Relaxed structures: amorphous As6Te50Se44

A learned potential made each cell by melting and quenching, and DFT then relaxed it at 0 K.

A cell of the glass, with its volume free (6 As, 44 Se and 50 Te atoms), relaxed in r2SCAN+rVV10:
100
Lattice="14.863 0 0 0 14.863 0 0 0 14.863" pbc="T T T"
Te 3.705 9.044 0.036
Se 8.418 4.365 0.07
Se 10.982 14.206 0.08
Te 5.432 12.717 0.626
Te 14.692 10.304 0.67
Se 2.051 11.73 0.792
Te 3.455 0.77 0.919
Te 14 0.979 1.055
Te 10.023 2.517 1.195
Se 6.379 10.419 1.221
Se 6.446 4.079 1.313
Te 0.843 5.338 1.521
Se 7.367 14.221 1.451
Se 7.979 7.551 1.919
Te 11.466 12.41 1.853
As 5.897 6.363 2.088
Te 12.504 4.827 2.432
Se 2.985 7.985 2.902
Se 12.217 1.348 2.978
Se 1.311 3.236 2.993
Se 0.069 13.902 2.975
Se 10.666 8.458 3.122
Se 4.423 1.266 3.215
Te 14.56 9.285 3.256
Te 9.774 4.264 3.395
Te 2.492 11.993 3.41
Te 3.694 3.727 3.868
Te 4.448 10.036 3.881
As 11.708 14.047 3.93
Te 8.394 12.037 4.129
As 8.5 8.516 4.195
Te 12.148 10.23 4.341
Te 13.934 6.045 4.441
Te 9.237 14.861 4.515
Te 1.191 0.31 4.835
Se 5.984 12.466 4.753
Se 2.932 6.55 4.888
Te 5.61 6.516 5.16
Se 10.109 2.616 5.286
Se 8.474 6.57 5.614
Se 14.567 3.95 5.765
Se 6.535 1.409 6.154
Se 2.478 12.243 6.363
Se 1.138 8.666 6.48
Te 14.195 12.09 6.642
Te 4.362 0.129 6.688
Te 9.616 10.501 6.698
Se 14.512 14.785 6.794
Te 11.073 5.715 6.882
Te 3.272 10.026 7.301
Se 7.27 10.073 7.626
Te 6.107 12.392 7.727
Se 14.345 9.641 7.785
Te 10.83 13.836 7.91
Te 13.47 4.577 8.047
Te 5.987 6.436 8.004
Te 12.13 1.511 8.133
Te 7.739 0.684 8.337
Se 5.652 4.017 8.359
Te 1.511 6.026 8.532
Se 1.478 1.866 8.777
Se 10.861 9.319 8.806
Se 12.75 12.335 8.752
Te 8.443 3.406 8.923
Se 3.614 0.839 9.006
Te 10.002 6.977 9.077
Se 3.742 7.263 9.106
Se 1.788 12.677 9.522
Se 10.783 2.505 10.064
Te 2.053 10.24 10.111
Te 1.536 3.909 10.326
Te 5.818 12.565 10.668
Te 9.813 14.469 10.844
Se 13.715 7.821 10.895
Te 4.915 10.037 10.91
Se 7.345 7.668 11.263
Te 9.299 11.741 11.304
Te 12.592 5.639 11.504
Te 8.218 3.864 11.787
Te 5.913 5.245 11.919
As 11.671 8.66 11.943
As 1.218 13.244 11.854
Se 14.018 14.327 11.97
Te 4.381 2.697 12.178
Te 11.859 11.267 12.394
Se 2.899 14.604 12.59
Se 2.36 5.869 12.679
Se 1.214 11.027 12.732
Se 8.576 0.688 12.998
Te 0.386 1.674 13.046
Te 8.544 8.185 13.381
Se 13.038 2.629 13.903
Se 7.694 10.478 13.923
Te 1.245 7.835 14.013
Te 5.691 1.241 14.138
Se 12.887 5.86 14.055
Se 12.219 8.186 14.283
Te 2.32 3.888 14.383
As 8.739 13.573 14.374
Se 5.062 6.888 14.732

A cell of the glass, with its volume free (6 As, 44 Se and 50 Te atoms), relaxed in r2SCAN+rVV10:
100
Lattice="14.8931 0 0 0 14.8931 0 0 0 14.8931" pbc="T T T"
Se 3.311 0.839 0.183
Se 4.316 9.865 0.244
Se 10.685 1.883 0.309
Te 4.327 5.312 0.54
Se 1.527 8.159 0.467
Te 7.43 2.483 0.709
Te 10.29 10.479 0.777
Se 1.621 12.589 0.948
Te 14.401 4.611 1.085
Te 14.249 7.309 1.514
Te 8.429 6.591 1.758
Te 5.119 8.025 1.976
Se 0.332 1.075 2.067
As 2.326 14.654 2.081
Se 7.915 11.364 2.508
As 11.248 8.736 2.62
Te 12.285 12.338 2.673
Te 8.969 13.713 2.757
Te 11.279 1.345 2.93
Se 5.66 4.034 2.882
Te 10.187 4.12 2.939
Se 1.043 11.411 2.91
Te 6.525 0.128 3.083
Se 3.149 8.219 3.483
Se 9.128 8.243 3.628
Se 6.599 5.953 3.718
Te 2.748 5.464 3.784
Se 2.87 2.676 3.987
Te 14.007 3.9 4.244
Se 2.996 11.499 4.203
Se 11.868 10.324 4.301
As 0.687 1.758 4.431
Se 13.801 13.344 4.563
Te 6.705 10.933 4.911
Se 9.889 4.986 5.292
Se 0.729 5.575 5.383
Te 3.024 13.766 5.436
Te 12.499 0.419 5.528
Te 6.73 0.325 5.839
Se 11.361 6.807 5.813
Se 8.147 2.394 6.056
Te 4.132 3.485 6.415
Te 8.626 12.219 6.389
Te 2.031 8.334 6.793
Se 14.128 9.81 7.027
Te 13.195 6.017 7.412
Se 7.672 7.077 7.438
Te 5.13 7.612 7.379
Se 10.847 14.528 7.411
Se 3.568 1.26 7.485
Te 10.453 2.141 7.527
Te 9.839 9.895 7.49
Te 5.144 10.41 7.559
Se 2.362 12.987 7.789
Te 1.014 2.036 7.935
Te 12.252 11.286 8.007
Te 0.211 14.242 8.461
Se 5.313 4.422 8.679
Se 13.154 2.367 8.789
Se 6.786 0.89 8.986
Se 1.528 4.978 9.185
Te 1.819 7.633 9.402
Te 11.889 5.07 9.631
Te 14.033 8.884 9.635
Te 7.286 10.647 9.555
Te 8.087 6.639 9.941
Te 7.524 3.14 10.024
Te 10.654 7.567 10.224
Se 9.264 14.229 10.205
As 3.483 4.062 10.329
Se 2.323 11.167 10.385
Te 14.725 11.667 10.39
Te 5.951 14.022 10.637
Se 5.4 9.633 10.958
Te 3.34 0.062 11.145
Te 11.153 12.803 11.204
Te 12.941 1.755 11.381
Se 4.527 5.973 11.367
Te 9.598 1.644 11.525
Se 0.494 1.215 12.044
Se 8.771 10.232 11.977
Se 14.412 7.815 12.229
Te 3.307 12.546 12.449
Se 9.415 4.51 12.569
As 6.974 8.848 12.657
Te 1.645 3.423 12.937
Se 14.403 4.646 13.308
Se 3.223 6.512 13.265
As 0.813 9.413 13.399
Te 7.032 0.64 13.451
Te 11.905 9.47 13.489
Te 10.551 13.423 13.832
Te 7.057 4.757 14.03
Se 11.041 4.959 14.231
Se 12.884 1.612 14.399
Se 6.507 10.393 14.471
Te 13.115 13.881 14.641
Se 10.583 7.203 14.683
Se 13.893 10.533 14.651
Te 5.111 13.919 14.78

A cell of the glass, with its volume free (6 As, 44 Se and 50 Te atoms), relaxed in r2SCAN+rVV10:
100
Lattice="14.9833 0 0 0 14.9833 0 0 0 14.9833" pbc="T T T"
Se 6.705 1.703 0.016
Te 12.339 6.197 0.052
Te 7.935 7.39 0.138
Se 1.5 10.329 0.086
Te 4.456 13.501 0.142
Te 1.448 6.564 0.76
Te 12.349 10.222 0.822
Te 13.204 14.893 0.894
Se 4.344 5.111 1.007
As 6.909 9.719 1.072
Se 4.56 9.229 1.307
Se 10.184 11.488 1.266
Se 2.302 13.849 1.632
Te 6.879 5.465 1.827
Te 6.419 12.957 2.132
Te 0.139 4.759 2.321
Te 10.633 13.862 2.302
Se 11.455 3.824 2.657
Te 4.297 1.471 3.191
Se 8.447 2.076 3.213
Se 7.566 8.901 3.242
As 3.581 4.967 3.293
Se 13.135 8.129 3.681
Te 9.306 4.627 3.811
Te 1.746 10.112 3.832
Te 14.218 1.274 3.929
Te 11.444 1.563 3.953
Se 4.367 7.097 4.109
Se 5.404 3.575 4.156
Se 0.531 12.411 4.161
Se 8.446 10.823 4.279
Te 10.768 7.428 4.441
Te 4.898 13.177 4.441
Te 14.647 6.217 4.654
Se 2.388 1.273 4.842
Se 10.699 13.24 4.848
Se 7.517 0.916 5.045
Se 11.973 11.282 5.006
Se 4.871 10.736 5.122
Se 14.015 12.056 5.9
As 6.977 11.099 6.212
Te 1.449 4.002 6.392
Te 1.555 9.175 6.406
Te 3.933 6.43 6.535
Te 14.499 1.934 6.62
As 9.264 0.772 6.697
Te 12.397 4.481 6.655
Se 11.303 6.873 6.839
Se 6.047 4.956 6.897
Se 7.374 8.813 6.941
Te 2.929 14.783 7.271
Se 8.869 2.986 7.441
Se 4.325 1.97 7.528
Te 10.263 9.978 8.017
Te 7.444 14.312 8.11
Te 2.369 11.163 8.166
Se 0.48 5.494 8.328
Se 10.953 3.328 8.443
Se 7.141 5.923 8.768
Se 13.887 8.817 8.862
Se 4.935 11.182 8.945
Te 5.775 8.811 9.02
Se 12.487 10.815 8.975
Te 13.11 14.497 9.121
Te 6.153 1.456 9.214
Te 2.719 5.534 9.651
Se 3.437 14.016 9.834
Te 9.309 8.68 10.347
Se 14.736 12.859 10.272
Se 13.34 1.675 10.423
Se 5.77 4.816 10.422
Se 9.628 0.369 10.625
Te 2.796 2.945 10.596
Te 10.653 12.967 10.722
Se 11.78 5.61 10.869
Te 2.592 9.263 10.857
As 1.419 14.468 11.07
Te 14.812 8.555 11.165
Te 14.059 4.87 11.744
Te 11.358 7.964 11.968
Te 11.184 1.778 12.072
Se 8.828 4.978 12.343
Se 8.996 11.543 12.28
Te 6.047 13.796 12.291
Te 5.928 1.581 12.563
Te 6.475 6.113 12.573
Se 2.412 12.906 12.611
Se 3.242 7.921 13.026
Te 2.18 4.212 13.074
Te 13.149 11.264 13.279
Te 12.083 13.875 13.385
Te 0.006 0.903 13.833
Te 8.22 13.277 13.956
Se 13.363 4.036 14.072
As 3.724 10.053 14.182
Se 9.572 4.336 14.445
Te 9.242 1.768 14.656
Se 14.294 7.763 14.658
Te 0.764 12.889 14.684
Te 2.215 2.183 14.938

A cell of the glass, with its volume free (6 As, 44 Se and 50 Te atoms), relaxed in r2SCAN+rVV10:
100
Lattice="14.8945 0 0 0 14.8945 0 0 0 14.8945" pbc="T T T"
Te 14.656 11.525 0.109
Te 9.402 8.534 0.179
Te 14.86 3.642 0.337
Se 0.4 8.909 0.307
Se 8.966 14.445 0.305
Se 11.835 0.05 0.38
Te 3.859 3.447 0.457
Te 14.465 14.671 0.665
Se 11.639 2.356 0.866
Se 13.097 5.399 1.138
Se 11.143 10.03 1.302
Se 5.744 1.185 1.441
Te 9.539 6.146 1.612
Te 2.932 14.508 1.68
Se 6.947 10.516 1.84
As 6.387 12.932 1.851
Se 5.056 5.278 1.955
Te 3.498 8.997 2.132
Se 4.087 12.395 2.517
Te 9.556 11.758 2.743
Te 13.901 7.142 2.788
Te 0.506 11.679 2.758
Te 8.849 2.629 3.013
Te 1.367 3.15 2.979
Te 3.042 6.43 2.972
Se 11.546 13.336 3.498
Se 8.108 6.876 3.593
Se 6.403 2.289 3.798
Te 5.575 9.564 3.934
Se 7.502 13.602 3.884
Se 13.66 10.289 4.045
Te 14.068 2.566 4.547
Se 2.658 0.106 4.797
Te 13.048 6.194 5.239
Se 9.863 2.176 5.301
Te 3.191 2.554 5.311
Se 9.535 6.892 5.448
Se 10.592 9.02 5.504
Te 12.409 12.033 5.471
Te 14.845 0.042 5.589
Te 2.244 11.841 5.624
Te 1.396 8.95 5.707
Te 8.534 10.56 5.72
Te 5.025 5.999 5.929
Te 5.802 12.554 5.871
Te 6.493 3.468 6.403
Se 3.858 8.647 6.375
Se 9.028 4.021 6.526
Te 0.494 6.259 6.724
Se 12.451 0.315 6.905
Te 6.906 14.744 7.325
Se 9.385 14.158 7.407
Te 0.84 12.645 7.809
Se 7.469 9.494 7.909
Te 1.567 2.165 7.96
Se 13.017 3.516 8.322
Se 4.525 12.024 8.26
Te 5.555 6.535 8.605
Te 0.214 9.811 8.646
Te 3.688 0.522 8.808
Te 9.227 7.922 8.833
Se 11.298 11.224 8.925
As 12.754 1.272 9.1
As 3.01 7.061 9.097
Te 13.258 7.384 9.052
Te 9.154 2.296 9.432
Se 0.131 0.65 9.623
Te 9.364 12.645 9.634
Se 5.918 13.369 9.592
Se 5.122 2.527 9.666
As 13.136 12.6 9.824
Se 3.511 9.16 10.236
Te 13.386 4.781 10.652
Se 9.613 4.451 10.763
Se 11.658 8.262 10.935
Se 14.398 10.927 10.923
Se 2.493 5.652 10.959
Se 8.329 0.706 11.237
As 7.334 5.149 11.297
Te 7.737 7.808 11.293
Te 5.966 11.155 11.527
Te 6.106 1.901 11.946
Te 12.042 13.861 11.906
Se 12.706 2.689 12.174
Se 4.366 6.252 12.43
As 3.272 8.43 12.503
Te 9.177 11.172 12.574
Te 0.201 0.214 12.871
Te 12.444 6.922 12.979
Te 0.236 7.734 12.975
Te 2.825 1.115 13.142
Te 10.62 3.304 13.533
Se 4.781 10.009 13.55
Se 11.483 11.926 13.515
Te 7.217 12.967 13.464
Se 7.488 5.111 13.738
Se 6.589 7.281 13.964
Se 3.702 13.844 14.121
Se 1.974 4.969 14.32
Te 7.752 1.736 14.831

A cell of the glass, with its volume free (6 As, 44 Se and 50 Te atoms), relaxed in r2SCAN+rVV10:
100
Lattice="14.9045 0 0 0 14.9045 0 0 0 14.9045" pbc="T T T"
Te 9.471 10.873 0.536
Se 2.674 8.527 0.607
Te 7.84 7.001 0.731
Se 12.753 9.05 1.099
Te 5.42 2.97 1.248
Te 4.11 6.605 1.349
Se 12.502 13.02 1.329
Se 1.481 13.372 1.649
Te 11.401 5.083 1.81
Te 5.914 13.866 1.848
Te 8.616 14.523 1.814
Te 14.599 7.589 2.036
Te 14.333 14.837 2.138
Te 5.641 10.791 2.285
Te 8.402 2.732 2.414
Se 1.656 1.803 2.519
Te 13.102 11.043 2.844
Se 8.978 10.113 2.922
Se 9.103 5.303 2.993
Te 5.828 7.921 3.104
Te 12.184 2.712 3.158
Te 1.494 11.4 3.354
Te 0.802 4.046 3.451
Se 10.548 8.484 3.817
Se 13.691 6.545 4.206
Te 3.407 0.775 4.287
Te 3.417 4.729 4.302
As 10.414 12.555 4.34
Te 4.079 11.775 4.378
Se 8.289 13.827 4.452
Se 7.502 2.373 4.844
Se 1.805 8.493 4.837
Te 14.049 13.185 5.063
Te 6.641 4.782 5.21
Se 11.713 14.213 5.592
Te 13.023 3.35 5.69
Se 3.199 2.705 5.895
Te 9.271 8.932 5.951
As 0.008 7.567 6.134
Se 13.266 9.341 6.239
Se 10.294 11.267 6.435
Se 5.005 8.319 6.606
As 2.945 9.535 6.739
Te 5.387 14.797 6.77
Se 0.217 0.84 6.884
Te 10.482 2.969 6.887
Te 7.501 12.876 7.048
Te 14.421 11.413 7.212
Te 3.4 12.962 7.471
Te 7.437 5.433 7.824
Te 3.269 5.478 8.202
Se 14.894 2.689 8.346
Se 8.978 14.39 8.448
Se 1.635 8.425 8.531
Te 1.511 14.432 8.816
Te 5.509 9.691 8.891
Te 5.447 3.926 9.063
Se 8.75 9.572 9.281
Se 10.913 6.185 9.352
Te 12.079 0.166 9.48
Te 10.927 3.671 9.485
Se 14.564 5.657 9.656
Te 11.283 9.979 9.765
As 1.751 4.785 10.235
Te 1.126 10.449 10.204
Se 14.162 1.475 10.299
Se 13.1 12.925 10.278
Se 4.517 7.823 10.426
As 7.719 14.051 10.524
Te 2.943 2.177 10.623
Te 8.596 6.758 10.801
Se 4.689 0.243 11.138
Se 7.9 1.348 11.242
Se 2.951 13.528 11.306
Te 13.149 7.555 11.356
Te 5.74 11.393 11.4
As 8.228 10.594 11.589
Se 8.172 4.444 11.848
Se 9.322 12.721 11.806
Se 6.124 7.435 12.049
Se 2.631 5.886 12.247
Se 11.353 9.287 12.209
Te 13.8 3.772 12.297
Te 0.758 8.688 12.288
Se 12.84 12.878 12.646
Te 4.228 3.874 12.714
Se 1.392 14.589 12.817
Se 10.294 1.473 13.079
Te 0.373 12.249 13.173
Te 3.91 9.655 13.381
Te 13.691 6.186 13.85
Te 9.79 4.06 13.855
Se 6.481 1.825 14.083
Se 14.067 2.052 14.139
Te 5.239 14.385 14.089
Te 7.22 9.57 14.396
Se 3.301 11.838 14.408
Se 10.093 6.828 14.515
Se 11.849 1.313 14.845
Se 3.054 3.109 14.84

A cell of the glass, with its volume free (6 As, 44 Se and 50 Te atoms), relaxed in r2SCAN+rVV10:
100
Lattice="14.915 0 0 0 14.915 0 0 0 14.915" pbc="T T T"
Te 7.4 1.805 0.149
Te 4.254 6.665 0.062
Se 0.703 2.074 0.776
Te 7.081 13.284 0.919
Te 2.586 13.633 1.009
Se 2.861 4.727 1.538
Te 13.464 12.727 1.509
Te 11.643 2.051 1.552
Te 9.739 13.09 1.602
Se 4.124 0.495 1.931
Se 6.105 8.93 2.006
Te 12.29 6.395 2.074
Te 1.815 9.344 2.139
Te 11.095 8.915 2.236
Te 5.43 3.576 2.74
Te 13.959 10.278 2.711
Se 7.715 6.216 2.928
Se 9.926 0.19 3.066
Se 5.942 12.416 3.076
Se 7.783 2.671 3.484
Te 7.497 10.244 3.721
Te 0.416 7.278 3.768
Se 3.202 10.362 3.928
As 9.129 4.605 3.997
Se 1.19 1.07 4.1
Se 13.461 3.928 4.175
Te 9.313 7.849 4.158
Te 12.659 14.85 4.412
Se 4.091 0.08 4.496
Te 1.07 3.521 4.701
Se 4.229 3.27 5.008
Te 1.402 12.137 5.049
Te 6.539 14.318 4.972
Te 4.273 7.307 5.262
Te 11.039 12.406 5.392
Te 11.835 2.433 5.583
Te 1.688 7.859 6.09
Se 9.823 10.188 6.106
Te 0.053 14.713 6.089
Se 8.479 5.31 6.289
Se 4.841 5.131 6.405
Te 6.876 1.982 6.548
Te 12.704 6.583 6.453
Se 14.03 10.145 6.952
Se 3.311 0.012 7.152
Se 9.286 1.358 7.199
Se 12.822 12.158 7.243
Te 3.028 12.402 7.293
Te 10.72 4.943 7.453
Te 0.014 2.801 7.916
Se 12.828 8.499 8.231
Se 5.175 8.895 8.296
As 9.9 10.351 8.54
Te 5.259 1.809 8.834
Se 10.577 13.854 8.805
Te 1.02 5.128 8.881
Se 8.673 8.372 8.978
Se 8.066 11.944 8.964
Se 12.751 2.401 9.216
Te 6.405 5.866 9.368
Se 3.18 8.388 9.366
Te 8.877 0.608 9.86
Te 6.617 10.201 10.143
Te 0.148 14.183 10.2
Se 2.363 0.498 10.303
Se 6.624 3.514 10.297
Se 2.76 4.222 10.611
Se 0.088 7.877 10.643
Se 5.03 12.363 10.555
Te 14.542 10.49 10.714
Te 4.029 6.425 11.045
Te 11.761 13.077 10.954
As 13.298 1.098 11.131
Se 12.327 5.608 11.076
Se 10.304 4.403 11.256
Te 10.513 10.361 11.738
Te 3.144 11.52 12.026
Te 9.007 7.87 12.117
Se 14.823 2.61 12.232
Te 9.385 14.293 12.44
Se 10.912 2.652 12.714
Te 1.531 7.512 12.72
Se 6.956 0.491 12.913
Se 8.645 11.733 12.926
Te 2.702 0.069 12.968
Te 12.102 7.172 13.101
Te 14.707 10.851 13.393
Se 5.48 4.925 13.548
Se 5.368 8.757 13.455
Se 3.837 2.228 13.669
As 0.097 0.81 13.777
Te 12.115 11.528 14.221
Se 7.682 4.221 14.337
As 1.96 3.72 14.49
Se 12.003 0.419 14.697
Se 8.699 7.466 14.658
Te 3.963 11.432 14.69
Te 11.041 4.287 14.8
Te 14.373 6.703 14.827
As 7.234 9.376 14.816
